Relaxed structures from a DFT study of the reaction H2O(g) → OH* + H* (dissociative adsorption; OH goes to the In atom and H to the P atom) at the two atoms of one dimer (bare In and bare P) on clean InP(001)-2×4 with mixed dimers

They can include metastable forms and reference structures, such as a clean host or a free molecule. Learned potentials proposed many of the starting structures, and made any amorphous part.

A slab (H26In50OP50), relaxed in r2SCAN+rVV10 with the first 56 atoms held:
127
Lattice="16.6476 0 0 0 16.6476 0 0 0 25" pbc="T T F"
H 0.994 0 6
H 3.168 0 6
H 7.33 0 6
H 9.317 0 6
H 11.492 0 6
H 15.654 0 6
H 3.168 4.162 6
H 5.155 4.162 6
H 7.33 4.162 6
H 11.492 4.162 6
H 13.479 4.162 6
H 15.654 4.162 6
H 0.994 8.324 6
H 3.168 8.324 6
H 7.33 8.324 6
H 9.317 8.324 6
H 11.492 8.324 6
H 15.654 8.324 6
H 3.168 12.486 6
H 5.155 12.486 6
H 7.33 12.486 6
H 11.492 12.486 6
H 13.479 12.486 6
H 15.654 12.486 6
P 2.081 0 6.929
P 6.243 0 6.929
P 10.405 0 6.929
P 14.567 0 6.929
P 2.081 4.162 6.929
P 6.243 4.162 6.929
P 10.405 4.162 6.929
P 14.567 4.162 6.929
P 2.081 8.324 6.929
P 6.243 8.324 6.929
P 10.405 8.324 6.929
P 14.567 8.324 6.929
P 2.081 12.486 6.929
P 6.243 12.486 6.929
P 10.405 12.486 6.929
P 14.567 12.486 6.929
In 2.081 2.081 8.4
In 6.243 2.081 8.4
In 10.405 2.081 8.4
In 14.567 2.081 8.4
In 2.081 6.243 8.4
In 6.243 6.243 8.4
In 10.405 6.243 8.4
In 14.567 6.243 8.4
In 2.081 10.405 8.4
In 6.243 10.405 8.4
In 10.405 10.405 8.4
In 14.567 10.405 8.4
In 2.081 14.567 8.4
In 6.243 14.567 8.4
In 10.405 14.567 8.4
In 14.567 14.567 8.4
P 4.174 2.071 9.845
P 8.341 6.201 9.834
P 4.176 10.393 9.844
P 8.342 14.524 9.833
P 0.019 2.106 9.922
P 12.516 2.069 9.851
P 8.342 2.153 9.872
P 0.021 6.205 9.942
P 4.173 6.247 9.856
P 12.519 6.256 9.865
P 0.019 10.445 9.922
P 12.517 10.387 9.85
P 8.343 10.469 9.872
P 0.022 14.529 9.943
P 4.172 14.574 9.858
P 12.515 14.577 9.861
In 8.372 8.314 11.247
In 8.374 16.643 11.24
In 4.221 0.01 11.299
In 12.64 0.01 11.309
In 4.219 4.151 11.326
In 12.511 4.151 11.327
In 4.235 8.327 11.295
In 12.65 8.333 11.317
In 4.209 12.471 11.323
In 12.505 12.471 11.322
In 0.048 0.003 11.419
In 8.397 4.209 11.405
In 0.047 8.339 11.404
In 8.409 12.527 11.397
In 0.087 4.139 11.488
In 0.085 12.475 11.501
P 6.311 8.242 12.726
P 10.493 8.256 12.657
P 6.313 16.579 12.712
P 10.488 16.579 12.658
P 6.309 12.538 12.832
P 2.178 0.055 12.927
P 6.301 4.227 12.854
P 10.454 4.208 12.876
P 2.19 8.402 12.887
P 14.556 12.42 12.945
P 10.455 12.53 12.882
P 14.624 0.054 12.991
P 2.212 4.082 12.97
P 14.567 4.113 12.966
P 14.64 8.364 13.016
P 2.203 12.43 12.999
In 3.213 14.591 13.934
In 13.562 14.569 13.938
In 13.509 6.249 13.959
In 3.069 6.27 14.033
In 3.438 2.043 14.13
In 13.339 2.065 14.133
In 3.434 10.376 14.122
In 13.335 10.386 14.14
In 6.471 2.028 14.164
In 10.303 1.996 14.16
In 10.288 10.314 14.161
In 6.459 10.352 14.164
In 10.678 6.303 14.439
In 6.025 14.593 14.45
In 10.744 14.625 14.437
In 5.911 6.274 14.473
H 0.522 5.498 14.949
H 0.497 7.03 14.897
O 0.957 6.284 15.31
In 8.289 7.432 15.47
In 8.379 15.767 15.473
P 8.388 1.659 15.823
P 8.372 9.974 15.823

A slab (H26In50OP50), relaxed in r2SCAN+rVV10 with the first 56 atoms held:
127
Lattice="16.6476 0 0 0 16.6476 0 0 0 25" pbc="T T F"
H 0.994 0 6
H 3.168 0 6
H 7.33 0 6
H 9.317 0 6
H 11.492 0 6
H 15.654 0 6
H 3.168 4.162 6
H 5.155 4.162 6
H 7.33 4.162 6
H 11.492 4.162 6
H 13.479 4.162 6
H 15.654 4.162 6
H 0.994 8.324 6
H 3.168 8.324 6
H 7.33 8.324 6
H 9.317 8.324 6
H 11.492 8.324 6
H 15.654 8.324 6
H 3.168 12.486 6
H 5.155 12.486 6
H 7.33 12.486 6
H 11.492 12.486 6
H 13.479 12.486 6
H 15.654 12.486 6
P 2.081 0 6.929
P 6.243 0 6.929
P 10.405 0 6.929
P 14.567 0 6.929
P 2.081 4.162 6.929
P 6.243 4.162 6.929
P 10.405 4.162 6.929
P 14.567 4.162 6.929
P 2.081 8.324 6.929
P 6.243 8.324 6.929
P 10.405 8.324 6.929
P 14.567 8.324 6.929
P 2.081 12.486 6.929
P 6.243 12.486 6.929
P 10.405 12.486 6.929
P 14.567 12.486 6.929
In 2.081 2.081 8.4
In 6.243 2.081 8.4
In 10.405 2.081 8.4
In 14.567 2.081 8.4
In 2.081 6.243 8.4
In 6.243 6.243 8.4
In 10.405 6.243 8.4
In 14.567 6.243 8.4
In 2.081 10.405 8.4
In 6.243 10.405 8.4
In 10.405 10.405 8.4
In 14.567 10.405 8.4
In 2.081 14.567 8.4
In 6.243 14.567 8.4
In 10.405 14.567 8.4
In 14.567 14.567 8.4
P 4.174 2.074 9.845
P 12.514 2.064 9.846
P 8.342 6.2 9.834
P 4.174 10.393 9.845
P 12.516 10.386 9.85
P 8.342 14.524 9.833
P 0.021 2.114 9.926
P 8.343 2.152 9.87
P 0.022 6.203 9.944
P 4.172 6.246 9.858
P 12.517 6.255 9.862
P 0.021 10.44 9.923
P 8.343 10.471 9.87
P 0.022 14.531 9.944
P 4.172 14.575 9.86
P 12.515 14.577 9.861
In 8.376 8.316 11.242
In 8.374 16.643 11.239
In 4.222 0.012 11.3
In 12.64 0.009 11.309
In 12.506 4.146 11.318
In 4.207 4.15 11.333
In 4.23 8.327 11.297
In 12.647 8.331 11.315
In 4.212 12.47 11.322
In 12.505 12.47 11.32
In 0.048 0.008 11.417
In 8.401 4.205 11.402
In 0.05 8.333 11.408
In 8.41 12.527 11.396
In 0.088 4.146 11.504
In 0.088 12.473 11.498
P 6.315 8.25 12.717
P 10.492 8.255 12.659
P 6.314 16.58 12.712
P 10.488 16.581 12.657
P 6.306 4.221 12.842
P 6.311 12.538 12.834
P 2.179 0.06 12.927
P 14.555 4.099 12.944
P 10.455 4.211 12.875
P 2.187 8.382 12.904
P 14.559 12.42 12.943
P 10.456 12.532 12.88
P 14.625 0.053 12.991
P 2.209 4.097 12.994
P 14.638 8.367 13.008
P 2.205 12.427 12.998
In 13.541 6.237 13.945
In 3.213 14.593 13.929
In 13.563 14.568 13.934
In 3.128 6.256 14.027
In 3.434 2.052 14.132
In 13.338 2.064 14.131
In 3.441 10.372 14.116
In 13.337 10.386 14.13
In 6.467 2.03 14.166
In 10.303 2 14.159
In 10.298 10.317 14.161
In 6.48 10.351 14.16
In 10.715 6.302 14.441
In 6.025 14.596 14.448
In 10.745 14.628 14.435
In 5.955 6.275 14.451
H 0.872 7.242 15.263
In 8.328 7.428 15.464
In 8.379 15.771 15.471
O 1.404 6.586 15.737
P 8.388 1.66 15.823
P 8.385 9.97 15.825
H 1.737 7.046 16.516

A slab (H26In50OP50), relaxed in r2SCAN+rVV10 with the first 56 atoms held:
127
Lattice="16.6476 0 0 0 16.6476 0 0 0 25" pbc="T T F"
H 0.994 0 6
H 3.168 0 6
H 7.33 0 6
H 9.317 0 6
H 11.492 0 6
H 15.654 0 6
H 3.168 4.162 6
H 5.155 4.162 6
H 7.33 4.162 6
H 11.492 4.162 6
H 13.479 4.162 6
H 15.654 4.162 6
H 0.994 8.324 6
H 3.168 8.324 6
H 7.33 8.324 6
H 9.317 8.324 6
H 11.492 8.324 6
H 15.654 8.324 6
H 3.168 12.486 6
H 5.155 12.486 6
H 7.33 12.486 6
H 11.492 12.486 6
H 13.479 12.486 6
H 15.654 12.486 6
P 2.081 0 6.929
P 6.243 0 6.929
P 10.405 0 6.929
P 14.567 0 6.929
P 2.081 4.162 6.929
P 6.243 4.162 6.929
P 10.405 4.162 6.929
P 14.567 4.162 6.929
P 2.081 8.324 6.929
P 6.243 8.324 6.929
P 10.405 8.324 6.929
P 14.567 8.324 6.929
P 2.081 12.486 6.929
P 6.243 12.486 6.929
P 10.405 12.486 6.929
P 14.567 12.486 6.929
In 2.081 2.081 8.4
In 6.243 2.081 8.4
In 10.405 2.081 8.4
In 14.567 2.081 8.4
In 2.081 6.243 8.4
In 6.243 6.243 8.4
In 10.405 6.243 8.4
In 14.567 6.243 8.4
In 2.081 10.405 8.4
In 6.243 10.405 8.4
In 10.405 10.405 8.4
In 14.567 10.405 8.4
In 2.081 14.567 8.4
In 6.243 14.567 8.4
In 10.405 14.567 8.4
In 14.567 14.567 8.4
P 4.173 2.07 9.847
P 12.514 2.067 9.847
P 8.342 6.2 9.833
P 4.172 10.394 9.845
P 12.515 10.39 9.845
P 8.342 14.521 9.833
P 0.023 2.114 9.926
P 8.344 2.148 9.868
P 0.023 6.206 9.945
P 4.172 6.251 9.859
P 12.516 6.256 9.859
P 0.022 10.435 9.926
P 8.344 10.468 9.871
P 0.023 14.529 9.944
P 4.173 14.572 9.861
P 12.515 14.579 9.861
In 8.376 8.314 11.248
In 8.376 16.64 11.238
In 4.223 0.008 11.303
In 12.641 0.011 11.308
In 4.211 4.15 11.327
In 12.508 4.151 11.318
In 4.217 8.334 11.301
In 12.642 8.335 11.308
In 4.213 12.469 11.328
In 12.506 12.471 11.318
In 0.05 0.008 11.417
In 8.411 4.203 11.395
In 0.049 8.33 11.42
In 8.41 12.522 11.397
In 0.091 4.149 11.501
In 0.091 12.47 11.498
P 6.307 8.251 12.707
P 10.495 8.252 12.658
P 6.317 16.577 12.712
P 10.489 16.582 12.658
P 6.313 4.213 12.832
P 6.314 12.53 12.838
P 2.18 0.058 12.93
P 14.558 4.104 12.942
P 10.459 4.216 12.876
P 2.178 8.376 12.931
P 14.56 12.421 12.94
P 10.458 12.531 12.879
P 14.627 0.054 12.99
P 2.208 4.107 13.004
P 14.625 8.371 12.991
P 2.206 12.424 13.002
In 13.549 6.245 13.946
In 3.233 6.268 13.945
In 3.215 14.59 13.933
In 13.566 14.569 13.932
In 3.442 2.052 14.126
In 13.343 2.068 14.126
In 3.439 10.367 14.128
In 13.346 10.384 14.126
In 6.471 2.027 14.166
In 10.309 2.002 14.157
In 6.467 10.339 14.166
In 10.312 10.313 14.158
In 6.056 6.276 14.442
In 10.72 6.31 14.437
In 6.03 14.592 14.447
In 10.748 14.626 14.432
In 8.383 15.773 15.468
In 8.375 7.379 15.597
P 8.393 1.663 15.823
P 8.393 9.958 15.807
O 8.51 7.444 18.026
H 8.593 8.409 18.091
H 9.335 7.083 18.367
